Relaxed structures: amorphous Fe66Zr18B16

A learned potential made each cell by melting and quenching, and DFT then relaxed it at 0 K.

A cell of the glass, with its volume free (16 B, 66 Fe and 18 Zr atoms), relaxed in r2SCAN:
100
Lattice="10.8419 0 0 0 10.8419 0 0 0 10.8419" pbc="T T T"
Fe 7.428 8.733 0.021
Fe 7.32 0.606 0.114
Fe 9.539 10.01 0.082
Fe 0.557 8.392 0.335
Fe 10.22 3.401 0.526
Fe 0.924 10.796 0.495
Fe 3.037 7.237 0.647
B 3.402 2.808 0.67
Zr 7.34 3.264 0.821
Fe 3.056 0.728 0.873
Zr 5.089 9.898 0.926
Fe 4.838 4.124 1.081
Fe 8.757 5.44 1.187
Fe 9.372 1.216 1.332
Zr 6.157 6.416 1.313
Fe 1.754 4.416 1.393
Fe 9.199 7.763 1.378
B 2.247 9.15 1.379
Fe 5.124 1.738 1.522
B 10.588 4.944 1.841
Fe 0.747 1.816 2.068
Fe 8.209 9.953 2.112
Fe 10.715 9.806 2.367
Fe 3.696 5.683 2.538
Zr 1.049 6.981 2.556
Fe 3.918 8.287 2.601
Fe 7.12 1.126 2.689
B 7.626 4.772 2.853
Fe 6.506 8.559 2.977
Zr 3.28 2.767 3.148
Fe 8.985 3.073 3.065
Fe 6.134 3.295 3.274
Zr 2.383 10.459 3.341
Fe 0.515 3.847 3.402
Fe 4.925 0.326 3.501
B 5.117 6.865 3.489
Fe 9.448 5.534 3.557
Fe 9.388 0.71 3.802
Fe 7.157 6.365 4.087
Zr 9.332 8.355 4.217
Fe 2.194 5.188 4.326
B 0.203 10.289 4.42
Fe 0.778 1.505 4.473
B 7.612 2.101 4.489
Fe 3.231 7.284 4.579
Fe 1.046 8.469 4.797
Fe 5.562 8.016 5.038
B 3.44 0.98 5.065
Fe 7.551 4.15 5.087
Zr 7.1 10.446 5.089
Fe 5.368 2.006 5.32
Zr 4.914 5.03 5.256
Fe 0.192 6.193 5.251
B 7.424 7.781 5.712
Fe 4.294 9.947 5.683
Zr 10.125 3.544 5.773
Zr 2.463 3.054 5.96
Fe 8.767 6.151 5.997
B 2.568 8.56 6.068
Fe 1.795 10.631 6.115
Zr 10.039 0.038 6.439
Fe 7.969 1.96 6.511
Fe 4.318 7.587 6.884
Zr 2.179 6.125 7.021
Fe 0.407 8.334 7.043
B 4.562 2.772 7.237
Fe 8.779 8.306 7.178
Fe 6.431 8.891 7.163
Fe 3.602 0.863 7.291
Fe 6.627 6.312 7.33
Fe 5.982 0.773 7.378
Fe 6.428 3.488 7.387
Fe 0.885 1.688 7.644
B 4.73 9.761 7.747
B 9.623 2.137 7.829
Fe 8.474 4.546 7.843
Fe 4.515 4.835 7.908
Fe 10.24 6.278 7.982
Fe 2.716 9.226 7.95
Fe 2.783 2.977 8.46
Zr 8.333 10.674 8.566
Zr 0.23 3.953 8.838
B 7.426 8.31 8.851
Fe 0.406 9.847 8.976
Fe 8.154 2.637 9.211
Fe 2.233 0.56 9.263
Fe 1.427 7.321 9.277
Fe 6.104 10.037 9.309
B 4.099 10.35 9.275
Zr 4.902 7.63 9.37
Fe 9.64 8.108 9.463
Fe 6.306 4.731 9.575
Zr 5.008 1.984 9.686
Fe 7.971 6.449 9.723
Fe 10.356 1.357 9.788
B 8.847 4.547 10.065
Zr 3.138 4.986 10.104
Fe 2.657 9.238 10.29
Fe 1.658 2.421 10.605
Fe 10.736 6.005 10.751

A cell of the glass, with its volume free (16 B, 66 Fe and 18 Zr atoms), relaxed in r2SCAN:
100
Lattice="10.8368 0 0 0 10.8368 0 0 0 10.8368" pbc="T T T"
Fe 2.172 5.097 0.17
Fe 6.889 2.763 0.301
Zr 7.211 5.311 0.321
Fe 1.334 2.291 0.595
Fe 9.545 2.851 0.565
Fe 3.397 0.866 0.749
Fe 7.475 9.753 0.754
Zr 10.185 6.009 0.978
Fe 10.243 0.469 1.077
Fe 4.261 5.903 1.189
Fe 8.535 7.807 1.247
Fe 0.378 8.875 1.511
B 5.615 3.901 1.594
Fe 5.34 1.907 1.837
Fe 6.15 7.722 1.816
Zr 3.315 9.146 1.752
Fe 0.68 4.179 1.932
B 9.267 9.585 1.986
Fe 1.578 0.296 2.34
Fe 5.701 10.234 2.296
Zr 8.027 1.009 2.397
Fe 8.623 3.991 2.492
Zr 1.891 6.553 2.518
Zr 3.331 3.473 2.577
Fe 5.771 5.457 2.914
B 4.416 7.198 2.911
Fe 7.995 6.3 3.139
Fe 3.784 0.752 3.217
Zr 0.069 2.256 3.305
Fe 10.113 7.883 3.378
B 1.272 8.917 3.437
Fe 7.719 9.019 3.466
Fe 10.442 10.351 3.549
B 5.817 1.113 3.595
Fe 6.682 3.177 3.638
Fe 10.267 5.321 3.739
Fe 1.539 4.285 4.297
Fe 3.828 5.875 4.302
B 5.003 4.184 4.366
Fe 5.88 7.622 4.439
Fe 3.096 8.179 4.382
Fe 2.176 10.42 4.624
Fe 2.564 1.998 4.807
Fe 7.144 0.652 5.045
Fe 8.977 1.962 5.003
Zr 4.81 10.202 5.111
Fe 5.124 2.272 5.226
Fe 8.578 4.351 5.203
Fe 8.971 10.036 5.361
B 10.609 4.119 5.476
Fe 6.332 5.232 5.463
Zr 1.28 6.445 5.541
Fe 0.47 8.972 5.528
Zr 8.833 7.185 5.594
Fe 3.535 4.079 5.753
Zr 0.254 0.712 6.253
B 6.454 7.2 6.422
Fe 6.833 9.349 6.374
Fe 7.218 2.704 6.53
Fe 1.384 3.595 6.581
Fe 4.428 6.204 6.738
B 6.074 0.796 6.798
Fe 9.805 3.018 7.226
Zr 2.962 8.559 7.237
B 9.99 9.479 7.203
Zr 3.402 1.642 7.277
Fe 10.513 5.358 7.443
Fe 5.28 3.779 7.539
Fe 8.478 0.488 7.564
B 3.312 4.308 7.827
Fe 0.192 7.77 7.798
Fe 8.331 8.351 7.828
Zr 7.507 5.452 7.9
B 0.893 2.194 7.971
Fe 2.061 5.894 8.095
Fe 5.656 8.065 8.091
Fe 4.994 10.359 8.058
Fe 1.021 10.015 8.37
Fe 6.055 1.686 8.708
Fe 8.033 2.905 8.947
Fe 1.611 3.699 9.045
Fe 7.017 9.973 9.071
Fe 9.435 6.741 9.344
Fe 2.071 1.276 9.412
Fe 10.433 1.497 9.433
B 6.23 3.894 9.353
Fe 9.718 4.319 9.419
Zr 4.562 6.06 9.399
B 4.16 0.896 9.5
B 0.518 5.561 9.545
Fe 3.263 9.922 9.607
Zr 9.678 9.428 9.931
Fe 7.248 7.682 10.026
Zr 1.682 7.717 10.161
Fe 8.199 0.938 10.261
Zr 4.125 3.175 10.322
Fe 5.175 8.755 10.485
B 0.419 4.036 10.706
Fe 5.727 0.432 10.807
Fe 1.281 10.47 10.824

A cell of the glass, with its volume free (16 B, 66 Fe and 18 Zr atoms), relaxed in r2SCAN:
100
Lattice="10.8446 0 0 0 10.8446 0 0 0 10.8446" pbc="T T T"
Zr 10.275 4.556 0.265
Fe 5.894 8.541 0.48
Fe 0.835 2.072 0.696
B 10.663 7.085 0.874
Fe 3.434 1.737 1.133
Fe 8.526 7.507 1.333
Fe 1.833 10.481 1.264
B 3.71 5.554 1.462
Fe 6.361 2.071 1.582
Fe 8.804 2.437 1.553
Fe 2.456 3.829 1.636
Zr 7.652 10.522 1.57
Fe 7.432 4.472 1.704
Fe 1.6 6.173 1.697
Fe 5.732 6.288 1.669
Fe 10.417 0.374 1.905
Fe 0.507 8.544 2.128
Fe 4.924 3.795 2.342
Zr 3.545 8.052 2.275
Zr 4.629 10.783 2.628
Fe 0.007 3.42 2.683
Fe 10.231 6.155 2.729
Fe 6.416 8.496 2.797
B 1.93 9.677 3.112
B 7.175 3.066 3.2
Fe 7.7 6.418 3.25
Zr 1.828 1.411 3.444
Fe 3.755 5.789 3.542
Fe 8.817 4.219 3.66
Fe 1.615 4.731 3.785
B 5.534 6.88 3.79
Zr 9.207 8.69 3.843
Fe 5.977 1.64 4.046
Zr 9.062 1.39 4.126
Fe 6.154 4.852 4.126
Fe 0.305 10.365 4.085
Fe 6.825 10.288 4.468
Zr 3.876 3.31 4.602
Zr 1.452 7.388 4.604
Fe 4.705 8.765 4.697
Fe 10.501 5.373 4.992
Fe 2.622 9.724 4.957
Fe 6.921 7.87 5.093
Fe 0.63 3.018 5.255
Fe 4.375 0.396 5.449
Fe 7.297 2.971 5.433
B 9.345 3.533 5.561
B 0.32 9.262 5.86
Zr 8.025 5.627 5.994
B 7.892 9.415 6.131
B 5.404 2.018 6.216
Fe 9.628 10.551 6.227
Fe 2.014 4.892 6.342
Zr 4.774 6.616 6.286
Fe 9.453 8.04 6.355
Fe 7.135 0.762 6.537
Fe 5.573 4.098 6.582
B 1.714 8.779 6.674
Fe 5.89 9.466 6.746
Fe 9.907 1.943 6.794
Zr 1.469 0.528 6.875
Fe 3.374 2.559 6.916
Fe 3.631 9.28 7.104
Fe 10.374 4.256 7.159
Fe 0.126 6.581 7.213
B 1.272 3.02 7.353
Fe 7.342 7.745 7.542
Fe 8.101 3.512 7.653
Fe 4.533 0.594 7.838
Fe 3.751 4.551 8.124
Fe 8.67 9.73 8.117
Fe 0.358 9.074 8.193
Fe 5.864 2.561 8.336
B 10.239 0.287 8.444
Zr 2.478 7.143 8.388
Fe 6.494 5.353 8.473
B 9.449 7.811 8.463
Fe 8.374 1.368 8.598
Fe 8.978 5.748 8.625
Fe 1.08 4.691 8.744
Fe 5.189 8.106 8.782
Fe 10.824 2.348 8.993
B 4.606 6.104 9.077
Zr 6.639 10.411 9.328
Zr 2.751 2.35 9.437
Fe 0.004 6.768 9.689
Fe 1.051 0.148 9.84
Fe 7.713 7.898 9.812
Fe 7.821 3.401 10.123
B 5.891 6.652 10.188
Zr 3.581 9.901 10.177
Fe 2.592 5.232 10.419
Fe 5.285 1.353 10.5
Fe 9.543 1.042 10.577
Fe 7.7 5.764 10.638
Zr 9.985 9.256 10.591
B 7.532 1.483 10.738
Zr 5.182 4.211 10.657
Fe 3.963 7.074 10.803
Fe 1.643 8.105 10.837

A cell of the glass, with its volume free (16 B, 66 Fe and 18 Zr atoms), relaxed in r2SCAN:
100
Lattice="10.8579 0 0 0 10.8579 0 0 0 10.8579" pbc="T T T"
Fe 6.013 8.194 0.007
B 8.176 2.006 0.081
Zr 5.856 3.004 0.124
Fe 3.382 3.769 0.162
Fe 0.41 6.856 0.402
Fe 8.44 8.708 0.408
Fe 4.233 9.7 0.703
Fe 1.592 8.919 0.764
B 10.433 8.972 1.11
B 2.483 10.724 1.057
Zr 7.368 5.941 1.179
Fe 1.161 4.338 1.271
Zr 6.963 0.176 1.404
Fe 1.945 1.882 1.49
Zr 10.078 2.303 1.541
Fe 4.197 1.06 1.625
B 4.422 5 1.631
Fe 9.776 5.161 1.553
Fe 2.599 6.215 1.589
B 9.464 7.365 1.551
Fe 7.682 3.14 1.898
Fe 5.062 7.024 1.987
B 5.453 9.027 2.172
Fe 9.122 9.754 2.51
Fe 3.524 3.44 2.61
Fe 7.241 8.277 2.601
Fe 0.326 7.713 2.797
Fe 5.923 4.534 2.876
Zr 0.683 10.679 2.948
Zr 3.066 8.647 2.951
B 2.051 4.857 3.079
Fe 5.757 2.127 3.162
Fe 1.05 3.037 3.432
Fe 9.015 6.878 3.506
Fe 0.142 5.412 3.566
Fe 3.928 5.771 3.572
B 6.765 6.437 3.582
Fe 5.324 10.474 3.656
Fe 7.898 1.318 3.805
B 1.972 6.473 3.835
Zr 8.222 4.366 4.177
Zr 3.206 1.287 4.278
B 9.419 10.79 4.321
Fe 5.358 8.067 4.377
Fe 7.483 9.797 4.5
Fe 10.085 1.811 4.604
Fe 9.774 8.83 4.659
Fe 4.796 3.583 4.886
Fe 2.39 4.419 5.058
Fe 5.652 5.741 5.124
Fe 10.603 4.026 5.531
Fe 3.198 6.785 5.585
Fe 1.306 2.203 5.651
Zr 0.512 6.979 5.775
Zr 5.877 1.248 5.895
Zr 7.691 7.278 5.979
Zr 3.138 9.355 6.047
Fe 0.198 10.612 5.955
Fe 8.195 2.572 6.067
Fe 8.605 0.055 6.306
Fe 5.883 9.376 6.41
B 3.949 5.063 6.48
Fe 3.567 2.951 6.835
Fe 10.171 2.12 7.132
Fe 5.058 6.958 7.069
Fe 9.806 8.721 7.138
Zr 6.175 4.203 7.304
Fe 3.965 0.176 7.711
Zr 1.434 4.455 7.662
Zr 9.158 4.722 7.83
Fe 1.135 9.152 7.922
Zr 1.601 1.165 8.037
Fe 2.738 7.183 8.03
B 5.944 10.802 8.008
B 8.872 7.136 8.142
Fe 10.007 10.838 8.397
Zr 7.662 1.613 8.614
Fe 4.894 2.049 8.601
Fe 0.155 6.804 8.613
Fe 4.083 4.93 8.691
Fe 4.831 8.963 8.672
Zr 7.67 9.258 8.786
B 3.089 3.055 8.97
Fe 6.886 6.457 8.993
B 4.802 6.949 9.117
Fe 10.046 2.228 9.587
Fe 2.692 9.831 9.616
B 1.589 7.904 9.708
Fe 10.488 8.892 9.807
Fe 5.418 0.104 10.004
Fe 2.1 5.644 10.001
Fe 10.639 4.631 10.109
Fe 1.363 2.863 10.182
Fe 9.088 6.621 10.167
Fe 3.259 1.276 10.288
Fe 8.372 4.016 10.401
Fe 3.473 7.612 10.581
Fe 0.761 0.341 10.697
Fe 4.964 5.731 10.729
Fe 9.259 0.066 10.777
